Relaxed structures from a DFT study of Mn substituting for Co at the Σ11 (113)[1-10] symmetric tilt grain boundary in fluorite CoSi2

They can include metastable forms and reference structures, such as a clean host or a free molecule. Learned potentials proposed many of the starting structures, and made any amorphous part.

A periodic cell (59 Co, 1 Mn and 120 Si atoms, net moment 1.2 μB), relaxed in r2SCAN with the first 26 atoms held:
180
Lattice="9.3966 6.233 0 -5.638 6.233 0 0 0 24.167" pbc="T T T"
Si -1.751 3.025 0.036
Si 1.753 2.995 0.038
Si 3.632 9.229 0.038
Si 0.128 9.258 0.036
Si -3.774 4.719 1.103
Si 3.744 4.719 1.103
Si 0.012 4.784 1.135
Si 1.891 11.017 1.135
Si -1.89 6.442 1.382
Si 5.627 6.442 1.382
Si 0.009 0.153 1.489
Si 1.889 6.386 1.489
Si 1.903 6.186 22.574
Si 3.783 12.419 22.574
Si -1.891 6.326 22.694
Si 5.626 6.326 22.694
Co -0.003 2.228 22.853
Co 1.876 8.461 22.853
Si -3.765 4.527 23.04
Si 3.752 4.527 23.04
Si -0.001 4.692 23.037
Si 1.878 10.925 23.037
Co -3.831 6.83 24.094
Co 3.687 6.83 24.094
Co 0.06 6.886 24.142
Co 7.578 6.886 24.142
Co -1.873 4.111 2.031
Co 5.645 4.113 2.034
Co 1.869 4.048 2.056
Co 3.749 10.281 2.055
Si 1.879 1.769 2.284
Si 0 8.036 2.283
Si 3.765 8.001 2.286
Si 7.513 8.034 2.282
Si -0.015 3.5 3.293
Si 3.768 3.497 3.274
Si 1.869 9.731 3.291
Si 5.648 9.73 3.279
Co -1.876 7.446 3.445
Co -0.009 1.219 3.478
Co 5.643 7.447 3.454
Co 1.88 7.451 3.477
Si 3.758 11.431 4.047
Si -1.881 5.203 4.051
Si 1.876 5.197 4.05
Si 5.641 5.205 4.057
Si -3.758 6.88 4.7
Si -0.003 6.896 4.726
Si 3.766 6.886 4.721
Si 7.509 6.904 4.755
Co -3.757 4.636 5.258
Co -0.009 4.648 5.268
Co 3.759 4.637 5.254
Co 1.882 10.882 5.263
Si -0.026 2.343 5.543
Si -1.875 8.566 5.529
Si 1.891 8.574 5.544
Si 5.64 8.562 5.547
Si 1.874 4.061 6.431
Si 5.641 4.07 6.442
Si 3.759 10.296 6.435
Si -1.886 4.095 6.462
Co 1.854 1.75 6.682
Co 0.018 8.003 6.73
Co 3.761 7.982 6.726
Co 7.51 8.029 6.779
Si -3.774 5.748 7.252
Si 3.752 5.734 7.258
Si 0.011 5.752 7.259
Si 7.527 5.759 7.251
Si 1.887 7.425 7.95
Si -1.89 7.466 7.856
Si -0.001 1.204 7.95
Si 5.63 7.436 7.962
Co 1.876 5.169 8.514
Co 5.644 5.198 8.502
Co -1.887 5.262 8.548
Co 3.758 11.416 8.514
Si 1.867 2.842 8.668
Si 0.019 9.119 8.738
Si 3.774 9.098 8.675
Si -1.895 2.936 8.754
Si -3.681 4.621 9.733
Si -0.08 4.636 9.714
Si 3.852 4.565 9.708
Si 1.806 10.842 9.682
Co -0.002 2.348 10.001
Mn -1.905 8.443 9.976
Co 5.614 8.532 10.016
Co 1.939 8.558 9.997
Si -0.044 0.06 10.497
Si 1.875 6.278 10.502
Si 5.65 6.147 10.607
Si -1.86 6.129 10.718
Co 1.872 4.005 10.771
Co 3.758 10.247 10.776
Si 1.855 1.536 10.95
Si 0.033 7.926 10.95
Si 3.771 7.778 10.961
Si 7.511 7.948 10.964
Co 7.58 5.641 12.018
Si 0.135 3.229 12.135
Si 3.642 3.192 12.097
Co -3.847 5.574 12.089
Co 0.099 5.615 12.058
Co 3.699 5.59 12.064
Si 5.502 9.443 12.132
Si 1.995 9.472 12.122
Si 1.858 1.454 13.225
Si 0.026 7.739 13.193
Si 3.749 7.691 13.225
Si 7.53 7.75 13.196
Si -1.869 6.03 13.469
Si 5.646 6.027 13.472
Si 1.883 6.083 13.589
Si 3.74 12.318 13.589
Co -1.882 8.356 14.111
Co 1.893 8.425 14.146
Co 5.631 8.361 14.127
Co 0.005 2.186 14.154
Si -3.762 4.439 14.38
Si 3.762 4.431 14.359
Si 0.002 4.47 14.38
Si 1.875 10.703 14.378
Si 1.896 2.744 15.377
Si -1.891 2.75 15.365
Si -0.01 8.979 15.361
Si 3.771 8.98 15.383
Co -1.885 5.031 15.538
Co 5.631 5.026 15.54
Co 1.891 5.019 15.576
Co 3.757 11.254 15.58
Si 0.001 1.043 16.144
Si -1.88 7.273 16.141
Si 1.883 7.275 16.139
Si 5.636 7.27 16.146
Si -3.753 5.58 16.833
Si -0.003 5.591 16.806
Si 3.768 5.577 16.834
Si 7.508 5.591 16.813
Co 0 7.842 17.338
Co 7.515 7.844 17.341
Co 1.883 1.602 17.351
Co 3.762 7.834 17.352
Si -1.885 3.918 17.635
Si 1.887 3.908 17.644
Si 5.632 3.915 17.635
Si 3.763 10.141 17.647
Si 0.001 2.185 18.518
Si -1.875 8.412 18.529
Si 1.879 8.418 18.517
Si 5.641 8.412 18.531
Co 0 4.495 18.81
Co 1.878 10.728 18.814
Co -3.757 4.477 18.854
Co 3.762 4.476 18.856
Si -3.766 6.733 19.342
Si 0.008 6.738 19.334
Si 3.751 6.733 19.343
Si 7.524 6.738 19.337
Si -1.872 5.049 20.041
Si 1.875 5.049 20.037
Si 5.645 5.049 20.043
Si 3.754 11.283 20.038
Co 0 1.067 20.593
Co -1.876 7.286 20.592
Co 1.879 7.299 20.593
Co 5.641 7.287 20.593
Si 3.765 3.343 20.828
Si -0.007 3.384 20.761
Si 1.872 9.616 20.762
Si 5.644 9.578 20.828
Si 1.951 1.623 21.765
Si -0.079 7.877 21.784
Si 3.83 7.856 21.766
Si 7.438 7.877 21.784
Co 1.85 3.907 22.082
Co -1.854 3.959 22.097
Co 5.663 3.958 22.098
Co 3.729 10.141 22.082

A periodic cell (59 Co, 1 Mn and 120 Si atoms), relaxed in r2SCAN with the first 26 atoms held:
180
Lattice="9.3966 6.233 0 -5.638 6.233 0 0 0 24.167" pbc="T T T"
Si -1.751 3.025 0.036
Si 1.753 2.995 0.038
Si 3.632 9.229 0.038
Si 0.128 9.258 0.036
Si -3.774 4.719 1.103
Si 3.744 4.719 1.103
Si 0.012 4.784 1.135
Si 1.891 11.017 1.135
Si -1.89 6.442 1.382
Si 5.627 6.442 1.382
Si 0.009 0.153 1.489
Si 1.889 6.386 1.489
Si 1.903 6.186 22.574
Si 3.783 12.419 22.574
Si -1.891 6.326 22.694
Si 5.626 6.326 22.694
Co -0.003 2.228 22.853
Co 1.876 8.461 22.853
Si -3.765 4.527 23.04
Si 3.752 4.527 23.04
Si -0.001 4.692 23.037
Si 1.878 10.925 23.037
Co -3.831 6.83 24.094
Co 3.687 6.83 24.094
Co 0.06 6.886 24.142
Co 7.578 6.886 24.142
Co -1.872 4.107 2.031
Co 5.644 4.106 2.029
Co 1.87 4.043 2.053
Co 3.749 10.276 2.053
Si 1.884 1.764 2.29
Si 0 8.03 2.287
Si 3.762 7.997 2.288
Si 7.518 8.03 2.286
Si -0.011 3.485 3.289
Si 3.769 3.482 3.272
Si 1.867 9.716 3.286
Si 5.648 9.716 3.272
Co 5.644 7.436 3.45
Co -0.001 1.208 3.482
Co -1.873 7.435 3.452
Co 1.877 7.44 3.481
Si 1.879 5.184 4.049
Si 3.759 11.418 4.048
Si -1.875 5.191 4.056
Si 5.641 5.191 4.053
Si -3.751 6.868 4.72
Si -0.004 6.88 4.743
Si 3.766 6.867 4.716
Si 7.512 6.88 4.74
Co -3.755 4.617 5.25
Co 3.762 4.616 5.248
Co 0.001 4.624 5.264
Co 1.877 10.856 5.257
Si -1.87 8.543 5.546
Si 5.645 8.543 5.543
Si -0.001 2.317 5.554
Si 1.876 8.55 5.553
Si -1.88 4.046 6.44
Si 1.884 4.035 6.427
Si 5.637 4.041 6.438
Si 3.759 10.269 6.421
Co 1.885 1.728 6.724
Co 3.761 7.957 6.718
Co 0.001 7.977 6.767
Co 7.516 7.981 6.761
Si -3.764 5.717 7.247
Si 3.758 5.714 7.246
Si 7.523 5.723 7.247
Si 0.015 5.719 7.26
Si 0.006 1.171 7.942
Si 1.889 7.397 7.946
Si 5.633 7.403 7.948
Si -1.881 7.405 7.957
Co 1.895 5.144 8.507
Co -1.879 5.168 8.507
Co 5.637 5.164 8.5
Co 3.755 11.386 8.493
Si 1.897 2.83 8.677
Si -1.885 2.879 8.737
Si -0.004 9.105 8.745
Si 3.768 9.069 8.664
Si -3.685 4.576 9.685
Si -0.058 4.596 9.674
Si 3.851 4.565 9.708
Si 1.806 10.826 9.671
Co 0.026 2.314 9.981
Co -1.896 8.483 10.027
Co 1.917 8.54 9.985
Co 5.614 8.494 10.002
Si 1.878 6.258 10.478
Si 9.362 6.267 10.47
Si -1.863 6.138 10.59
Si 5.651 6.125 10.604
Co 3.748 10.215 10.746
Co 1.907 3.966 10.771
Si 1.865 1.524 10.944
Si 3.765 7.759 10.949
Si 7.524 7.925 10.948
Si 0.029 7.919 10.956
Co 0.11 5.598 11.95
Co -3.863 5.564 11.994
Co 7.581 5.626 12.003
Si 0.139 3.214 12.11
Co 3.708 5.552 12.058
Si 5.493 9.435 12.101
Si 1.995 9.456 12.116
Si 3.634 3.132 12.176
Si 1.835 1.427 13.227
Si 0.044 7.708 13.195
Si 3.762 7.668 13.213
Si 7.515 7.746 13.181
Si -1.865 5.978 13.258
Si 5.643 6.014 13.473
Si 1.898 6.058 13.557
Si 3.719 12.322 13.563
Co -0.026 2.206 14.139
Co 1.92 8.414 14.137
Co 5.634 8.389 14.111
Mn -1.883 8.163 14.181
Si -3.772 4.47 14.328
Si -0.003 4.487 14.336
Si 3.765 4.343 14.391
Si 1.874 10.69 14.374
Si -1.901 2.844 15.33
Si 1.877 2.728 15.383
Co -1.892 5.208 15.431
Si 0.01 8.959 15.365
Si 3.778 8.99 15.374
Co 5.636 5.022 15.54
Co 1.88 5.017 15.558
Co 3.757 11.272 15.564
Si -0.008 1.07 16.137
Si 1.887 7.284 16.142
Si 5.634 7.281 16.122
Si -1.891 7.353 16.299
Si -3.774 5.614 16.828
Si 0.006 5.617 16.799
Si 3.765 5.582 16.822
Si 7.508 5.631 16.81
Co 3.77 7.842 17.345
Co 7.505 7.916 17.308
Co 1.843 1.622 17.405
Co 0.024 7.853 17.389
Si 1.876 3.928 17.642
Si 5.639 3.928 17.637
Si -1.891 3.986 17.595
Si 3.763 10.156 17.635
Si -0.031 2.211 18.531
Si 1.905 8.438 18.528
Si 5.636 8.427 18.526
Si -1.879 8.435 18.564
Co -3.756 4.493 18.839
Co -0.014 4.52 18.798
Co 1.884 10.752 18.806
Co 3.759 4.492 18.852
Si 3.754 6.745 19.343
Si 7.519 6.763 19.308
Si -3.776 6.741 19.37
Si 0.01 6.751 19.367
Si -1.878 5.059 20.044
Si 1.871 5.058 20.034
Si 5.647 5.061 20.038
Si 3.753 11.295 20.036
Co -0.013 1.077 20.596
Co -1.88 7.295 20.604
Co 1.884 7.306 20.598
Co 5.644 7.297 20.588
Si -0.013 3.399 20.757
Si 3.765 3.358 20.832
Si 1.874 9.628 20.759
Si 5.644 9.589 20.819
Si 1.948 1.627 21.774
Si -0.079 7.883 21.791
Si 3.834 7.859 21.768
Si 7.434 7.882 21.788
Co 1.848 3.911 22.078
Co -1.854 3.962 22.097
Co 5.663 3.964 22.094
Co 3.73 10.144 22.079

A periodic cell (59 Co, 1 Mn and 120 Si atoms, net moment 2.1 μB), relaxed in r2SCAN with the first 26 atoms held:
180
Lattice="9.3966 6.233 0 -5.638 6.233 0 0 0 24.167" pbc="T T T"
Si -1.751 3.025 0.036
Si 1.753 2.995 0.038
Si 3.632 9.229 0.038
Si 0.128 9.258 0.036
Si -3.774 4.719 1.103
Si 3.744 4.719 1.103
Si 0.012 4.784 1.135
Si 1.891 11.017 1.135
Si -1.89 6.442 1.382
Si 5.627 6.442 1.382
Si 0.009 0.153 1.489
Si 1.889 6.386 1.489
Si 1.903 6.186 22.574
Si 3.783 12.419 22.574
Si -1.891 6.326 22.694
Si 5.626 6.326 22.694
Co -0.003 2.228 22.853
Co 1.876 8.461 22.853
Si -3.765 4.527 23.04
Si 3.752 4.527 23.04
Si -0.001 4.692 23.037
Si 1.878 10.925 23.037
Co -3.831 6.83 24.094
Co 3.687 6.83 24.094
Co 0.06 6.886 24.142
Co 7.578 6.886 24.142
Co -1.872 4.109 2.032
Co 5.644 4.109 2.032
Co 1.87 4.044 2.055
Co 3.748 10.277 2.054
Si 1.883 1.765 2.29
Si 0 8.031 2.285
Si 3.762 7.999 2.288
Si 7.515 8.031 2.286
Si -0.012 3.491 3.291
Si 3.768 3.489 3.277
Si 1.867 9.721 3.289
Si 5.647 9.719 3.273
Co -0.004 1.212 3.481
Co -1.873 7.439 3.451
Co 1.877 7.444 3.481
Co 5.641 7.438 3.451
Si 3.757 11.423 4.048
Si -1.876 5.196 4.057
Si 1.879 5.189 4.05
Si 5.638 5.195 4.056
Si -3.753 6.874 4.72
Si -0.004 6.887 4.742
Si 3.764 6.875 4.722
Si 7.51 6.886 4.742
Co -3.758 4.621 5.249
Co 0 4.632 5.267
Co 3.759 4.624 5.258
Co 1.877 10.864 5.261
Si -1.87 8.548 5.545
Si 5.639 8.549 5.546
Si -0.007 2.323 5.551
Si 1.878 8.557 5.553
Si -1.883 4.056 6.44
Si 1.881 4.052 6.439
Si 5.637 4.054 6.443
Si 3.758 10.28 6.428
Co 1.879 1.737 6.718
Co 3.757 7.968 6.73
Co 0.005 7.987 6.764
Co 7.512 7.99 6.761
Si -3.766 5.726 7.243
Si 0.016 5.731 7.26
Si 3.747 5.726 7.257
Si 7.522 5.734 7.252
Si -0.001 1.182 7.942
Si -1.88 7.418 7.945
Si 1.885 7.41 7.959
Si 5.631 7.42 7.96
Co -1.877 5.184 8.504
Co 1.883 5.153 8.539
Co 5.634 5.181 8.509
Co 3.756 11.401 8.503
Si 1.887 2.834 8.662
Si -1.89 2.891 8.733
Si 0.002 9.12 8.738
Si 3.763 9.085 8.676
Si -3.683 4.6 9.686
Si -0.072 4.605 9.674
Si 3.839 4.58 9.692
Si 1.808 10.844 9.678
Co 0.014 2.328 9.979
Co -1.895 8.511 9.992
Co 5.615 8.529 10.011
Co 1.909 8.552 10.005
Si -0.036 0.058 10.484
Si 1.861 6.293 10.533
Si -1.871 6.155 10.605
Si 5.656 6.155 10.605
Co 3.761 10.248 10.766
Si 1.879 1.526 10.903
Mn 1.878 3.995 10.899
Si 3.771 7.789 10.959
Si 0.001 7.941 10.957
Si 7.516 7.944 10.954
Co 0.015 5.668 12.04
Co 7.596 5.661 12.018
Si 3.767 3.234 12.128
Si -0.011 3.269 12.131
Co -3.836 5.648 12.065
Co 3.759 5.606 12.081
Si 2.008 9.489 12.122
Si 5.503 9.477 12.119
Si 1.865 1.563 13.188
Si 3.756 7.706 13.225
Si 0.011 7.761 13.199
Si 7.527 7.769 13.193
Si -1.891 6.071 13.483
Si 1.876 6.078 13.549
Si 5.66 6.055 13.49
Si 3.755 12.358 13.581
Co -1.883 8.385 14.131
Co 1.889 8.432 14.134
Co 5.636 8.403 14.118
Co -0.001 2.212 14.15
Si -3.758 4.478 14.366
Si -0.016 4.5 14.383
Si 3.77 4.463 14.384
Si 1.881 10.719 14.374
Si -1.893 2.775 15.37
Si 1.888 2.766 15.377
Si -0.001 8.997 15.368
Si 3.769 8.998 15.376
Co -1.892 5.056 15.548
Co 1.883 5.043 15.563
Co 5.642 5.045 15.551
Co 3.761 11.277 15.567
Si 0.001 1.063 16.138
Si -1.882 7.294 16.148
Si 1.881 7.295 16.134
Si 5.637 7.292 16.136
Si -3.758 5.597 16.837
Si -0.005 5.609 16.808
Si 3.766 5.595 16.83
Si 7.516 5.609 16.815
Co 0.002 7.858 17.342
Co 3.761 7.851 17.346
Co 7.516 7.86 17.34
Co 1.879 1.62 17.35
Si -1.888 3.935 17.637
Si 1.884 3.927 17.639
Si 5.635 3.931 17.638
Si 3.764 10.158 17.641
Si -0.001 2.198 18.518
Si -1.876 8.424 18.529
Si 1.882 8.428 18.518
Si 5.64 8.422 18.529
Co 0 4.507 18.81
Co 1.881 10.738 18.814
Co -3.759 4.488 18.855
Co 3.76 4.488 18.852
Si -3.766 6.744 19.34
Si 0.008 6.748 19.336
Si 3.752 6.744 19.338
Si 7.524 6.748 19.334
Si -1.872 5.057 20.043
Si 1.874 5.057 20.038
Si 5.645 5.057 20.041
Si 3.754 11.29 20.041
Co -0.001 1.073 20.592
Co -1.877 7.294 20.592
Co 1.88 7.305 20.593
Co 5.641 7.293 20.592
Si -0.008 3.39 20.76
Si 3.764 3.351 20.826
Si 1.873 9.622 20.761
Si 5.643 9.583 20.826
Si 1.952 1.625 21.768
Si -0.08 7.88 21.784
Si 3.831 7.858 21.767
Si 7.437 7.88 21.785
Co 1.849 3.909 22.081
Co -1.854 3.961 22.096
Co 5.663 3.961 22.096
Co 3.729 10.142 22.083

A periodic cell (60 Co and 120 Si atoms), relaxed in r2SCAN with the first 26 atoms held:
180
Lattice="9.3966 6.233 0 -5.638 6.233 0 0 0 24.167" pbc="T T T"
Si -1.751 3.025 0.036
Si 1.753 2.995 0.038
Si 3.632 9.229 0.038
Si 0.128 9.258 0.036
Si -3.774 4.719 1.103
Si 3.744 4.719 1.103
Si 0.012 4.784 1.135
Si 1.891 11.017 1.135
Si -1.89 6.442 1.382
Si 5.627 6.442 1.382
Si 0.009 0.153 1.489
Si 1.889 6.386 1.489
Si 1.903 6.186 22.574
Si 3.783 12.419 22.574
Si -1.891 6.326 22.694
Si 5.626 6.326 22.694
Co -0.003 2.228 22.853
Co 1.876 8.461 22.853
Si -3.765 4.527 23.04
Si 3.752 4.527 23.04
Si -0.001 4.692 23.037
Si 1.878 10.925 23.037
Co -3.831 6.83 24.094
Co 3.687 6.83 24.094
Co 0.06 6.886 24.142
Co 7.578 6.886 24.142
Co -1.872 4.105 2.033
Co 5.644 4.105 2.032
Co 1.871 4.041 2.055
Co 3.748 10.275 2.056
Si 1.882 1.762 2.296
Si -0.002 8.027 2.288
Si 3.761 7.995 2.288
Si 7.517 8.027 2.289
Si -0.011 3.478 3.29
Si 3.768 3.477 3.276
Si 1.867 9.712 3.289
Si 5.647 9.711 3.273
Co -0.002 1.2 3.486
Co -1.874 7.428 3.454
Co 1.877 7.435 3.479
Co 5.641 7.429 3.451
Si -1.877 5.183 4.062
Si 1.879 5.175 4.056
Si 5.637 5.182 4.06
Si 3.757 11.41 4.058
Si -3.752 6.861 4.729
Si -0.002 6.867 4.739
Si 3.761 6.856 4.717
Si 7.509 6.865 4.736
Co -3.754 4.605 5.258
Co 0.002 4.612 5.268
Co 3.759 4.606 5.26
Co 1.871 10.844 5.268
Si 5.638 8.531 5.545
Si -0.005 2.305 5.56
Si -1.872 8.532 5.551
Si 1.879 8.536 5.554
Si -1.876 4.024 6.447
Si 1.881 4.021 6.449
Si 3.757 10.254 6.427
Si 5.629 4.029 6.456
Co 1.883 1.716 6.737
Co 3.759 7.939 6.722
Co 0.008 7.96 6.755
Co 7.504 7.954 6.753
Si -3.75 5.697 7.264
Si 0.015 5.7 7.271
Si 3.748 5.695 7.267
Si 7.506 5.7 7.27
Si 0 1.142 7.925
Si -1.875 7.375 7.933
Si 1.884 7.384 7.964
Si 5.626 7.38 7.959
Co -1.852 5.131 8.526
Co 1.885 5.126 8.536
Co 5.606 5.139 8.541
Co 3.756 11.358 8.496
Si -1.893 2.85 8.732
Si 1.893 2.845 8.723
Si 3.762 9.048 8.669
Si 0 9.081 8.74
Si 0.007 4.546 9.728
Si 3.755 4.515 9.741
Si -3.677 4.559 9.683
Si 1.8 10.807 9.675
Co -0.005 2.257 9.954
Co -1.864 8.429 9.977
Co 1.921 8.529 9.993
Co 5.592 8.483 10.008
Si 1.88 6.162 10.534
Si 9.37 6.242 10.482
Si -1.845 6.098 10.614
Si 5.627 6.108 10.626
Co 3.759 10.218 10.762
Si 1.881 1.522 10.858
Si 0.04 7.854 10.93
Si 7.496 7.862 10.921
Si 3.745 7.749 10.962
Si 0.102 3.248 11.989
Si 3.657 3.221 11.994
Co -3.819 5.594 12.019
Co 7.586 5.649 12.037
Co 0.069 5.645 12.056
Co 3.699 5.586 12.066
Si 1.993 9.481 12.106
Si 5.526 9.456 12.101
Si 1.865 1.494 13.126
Si 3.76 7.728 13.227
Si -0.019 7.834 13.169
Si 7.557 7.829 13.16
Co 1.88 3.954 13.332
Si -1.891 6.083 13.469
Si 5.67 6.074 13.484
Si 1.857 6.214 13.615
Si 3.761 12.37 13.562
Co 0.042 2.269 14.099
Co 5.651 8.404 14.11
Co -1.925 8.452 14.082
Co 1.877 8.465 14.134
Si -3.762 4.483 14.35
Si -0.081 4.542 14.411
Si 3.842 4.521 14.406
Si 1.886 10.748 14.362
Si -1.88 2.798 15.352
Si 1.885 2.762 15.422
Si -0.013 9.031 15.36
Si 3.773 9.028 15.369
Co -1.913 5.087 15.55
Co 1.88 5.073 15.598
Co 5.664 5.078 15.566
Co 3.766 11.309 15.556
Si 0.007 1.095 16.112
Si -1.891 7.323 16.12
Si 1.882 7.319 16.147
Si 5.641 7.318 16.141
Si -3.767 5.62 16.842
Si -0.011 5.632 16.82
Si 3.769 5.622 16.845
Si 7.532 5.633 16.819
Co -0.01 7.881 17.326
Co 3.762 7.877 17.344
Co 7.527 7.887 17.323
Co 1.88 1.633 17.36
Si -1.892 3.957 17.634
Si 5.638 3.952 17.643
Si 3.765 10.18 17.637
Si 1.883 3.946 17.659
Si 0 2.211 18.521
Si -1.877 8.437 18.531
Si 1.874 8.446 18.516
Si 5.648 8.438 18.525
Co -0.005 4.522 18.814
Co 1.884 10.756 18.814
Co -3.76 4.504 18.855
Co 3.762 4.503 18.857
Si -3.768 6.755 19.346
Si 0.004 6.766 19.327
Si 3.753 6.762 19.334
Si 7.527 6.768 19.323
Si -1.874 5.068 20.046
Si 1.872 5.068 20.043
Si 5.647 5.069 20.045
Si 3.753 11.301 20.044
Co -0.002 1.082 20.594
Co -1.878 7.303 20.593
Co 1.878 7.314 20.588
Co 5.644 7.302 20.589
Si -0.009 3.399 20.76
Si 3.765 3.359 20.826
Si 1.873 9.631 20.759
Si 5.644 9.592 20.823
Si 1.953 1.628 21.773
Si -0.079 7.884 21.785
Si 3.831 7.861 21.765
Si 7.436 7.885 21.787
Co 1.849 3.912 22.081
Co -1.855 3.964 22.097
Co 5.664 3.964 22.096
Co 3.729 10.143 22.082

A slab (59 Co, 1 Mn and 120 Si atoms, net moment 3.8 μB), relaxed in r2SCAN with the first 26 atoms held:
180
Lattice="9.3966 6.233 0 -5.638 6.233 0 0 0 36.9" pbc="T T F"
Si 1.898 6.158 16.86
Si 3.777 12.391 16.86
Si -1.894 6.297 16.988
Si 5.623 6.297 16.988
Co -0.006 2.196 17.152
Co 1.874 8.429 17.152
Si -3.769 4.502 17.34
Si 3.748 4.502 17.34
Si -0.004 4.662 17.339
Si 1.875 10.895 17.339
Co -3.834 6.801 18.39
Co 3.683 6.801 18.39
Co 0.057 6.857 18.439
Co 7.574 6.857 18.439
Si -1.757 2.994 18.504
Si 1.75 2.966 18.503
Si 0.123 9.226 18.504
Si 3.63 9.199 18.503
Si -3.775 4.689 19.567
Si 3.742 4.689 19.567
Si 0.009 4.753 19.599
Si 1.889 10.986 19.599
Si -1.894 6.41 19.857
Si 5.624 6.41 19.857
Si 0.006 0.122 19.954
Si 1.886 6.355 19.954
Si 1.884 9.171 6.146
Si 0.063 3.451 6.421
Co 0.131 5.681 6.951
Si -1.91 2.321 7.105
Si 1.738 1.832 7.225
Si 0.113 8.006 7.3
Si 3.601 7.978 7.311
Si 1.948 11.019 7.603
Si 5.478 6.036 7.798
Si -5.391 6.092 7.769
Si -1.705 6.213 8.026
Si 1.928 6.49 8.065
Co 5.651 8.32 8.286
Co -1.955 8.41 8.274
Co -0.125 2.137 8.502
Si -3.808 4.401 8.722
Si 3.822 4.423 8.726
Co 1.856 8.925 8.653
Si 0.024 4.434 8.794
Mn 7.532 6.709 9.077
Si 1.857 2.766 9.592
Si -0.145 8.973 9.636
Si 3.857 8.968 9.64
Si -1.947 2.861 9.659
Co 5.783 4.988 9.9
Co -1.949 5.055 9.92
Co 1.956 5.078 9.877
Co 3.63 11.224 9.873
Si -1.914 7.313 10.36
Si 5.557 7.26 10.397
Si 1.864 7.356 10.42
Si 0.073 1.034 10.463
Si 3.83 5.546 11.128
Si -3.828 5.562 11.134
Si 0.003 5.596 11.106
Si 7.521 5.521 11.256
Co 1.884 1.615 11.603
Co -0.043 7.827 11.609
Co 3.772 7.81 11.615
Co 7.494 7.81 11.554
Si 1.896 3.91 11.928
Si -1.891 3.892 11.972
Si 5.636 3.875 11.976
Si 3.759 10.102 11.965
Si -0.017 2.171 12.797
Si -1.895 8.396 12.834
Si 1.867 8.379 12.813
Si 5.643 8.39 12.827
Co -3.767 4.455 13.147
Co 0.001 4.469 13.095
Co 3.764 4.459 13.15
Co 1.885 10.674 13.168
Si -3.764 6.723 13.61
Si -0.004 6.715 13.613
Si 3.75 6.712 13.624
Si 7.518 6.716 13.609
Si -1.879 5.034 14.341
Si 1.873 5.024 14.328
Si 5.64 5.024 14.359
Si 3.758 11.261 14.357
Co -0.01 1.052 14.865
Co -1.883 7.266 14.887
Co 1.869 7.27 14.879
Co 5.643 7.266 14.878
Si 3.76 3.321 15.127
Si -0.011 3.363 15.056
Si 1.871 9.572 15.088
Si 5.642 9.554 15.127
Si 1.944 1.597 16.058
Si -0.086 7.849 16.082
Si 3.827 7.828 16.054
Si 7.435 7.852 16.082
Co -1.856 3.933 16.392
Co 1.846 3.882 16.376
Co 5.657 3.928 16.403
Co 3.729 10.11 16.387
Co 1.869 4.016 20.517
Co -1.876 4.079 20.498
Co 5.641 4.078 20.498
Co 3.748 10.248 20.517
Si 1.879 1.738 20.76
Si -0.006 7.999 20.758
Si 3.758 7.971 20.759
Si 7.512 7.999 20.758
Si -0.013 3.453 21.745
Si 3.764 3.459 21.744
Si 1.867 9.686 21.745
Si 5.644 9.692 21.744
Co -1.881 7.414 21.93
Co 1.876 7.413 21.95
Co 5.636 7.415 21.93
Co -0.003 1.18 21.95
Si -1.887 5.17 22.52
Si 1.877 5.163 22.509
Si 5.63 5.17 22.52
Si 3.756 11.396 22.509
Si -3.757 6.848 23.203
Si 3.76 6.848 23.203
Si -0.006 6.861 23.221
Si 7.511 6.861 23.22
Co -3.765 4.593 23.724
Co -0.001 4.601 23.704
Co 3.752 4.593 23.724
Co 1.878 10.834 23.704
Si -0.01 2.301 24.013
Si -1.891 8.521 24.029
Si 1.869 8.534 24.013
Si 5.626 8.521 24.029
Si -1.874 4.027 24.89
Si 1.869 4.009 24.887
Si 5.643 4.027 24.89
Si 3.748 10.242 24.887
Co 1.844 1.704 25.224
Co 3.723 7.937 25.224
Co 0.012 7.976 25.238
Co 7.529 7.976 25.238
Si -3.77 5.705 25.711
Si 0.033 5.728 25.675
Si 3.747 5.705 25.711
Si 7.55 5.728 25.675
Si -1.886 7.407 26.418
Si 5.631 7.407 26.417
Si -0.024 1.167 26.505
Si 1.855 7.4 26.505
Co 1.842 5.125 26.946
Co -1.815 5.177 26.904
Co 5.702 5.177 26.904
Co 3.721 11.358 26.946
Si 1.808 2.824 27.175
Si -1.876 2.875 27.232
Si 0.004 9.108 27.232
Si 3.688 9.057 27.175
Si -3.681 4.613 28.012
Si 3.836 4.612 28.012
Si -0.068 4.551 28.166
Si 1.812 10.784 28.166
Co -1.944 8.599 28.337
Co 5.573 8.599 28.337
Co -0.043 2.299 28.575
Co 1.837 8.532 28.575
Si 0.01 0.06 28.933
Si -1.862 6.331 28.938
Si 1.89 6.294 28.933
Si 5.655 6.331 28.938
Co 1.912 3.967 29.229
Co 3.792 10.2 29.229
Si 1.911 1.694 29.65
Si 3.79 7.927 29.65
Si -0.124 8.046 29.569
Si 7.393 8.046 29.569
Co -3.762 5.687 29.964
Co 3.756 5.687 29.964
Si 3.923 3.505 30.415
Si 5.802 9.738 30.415
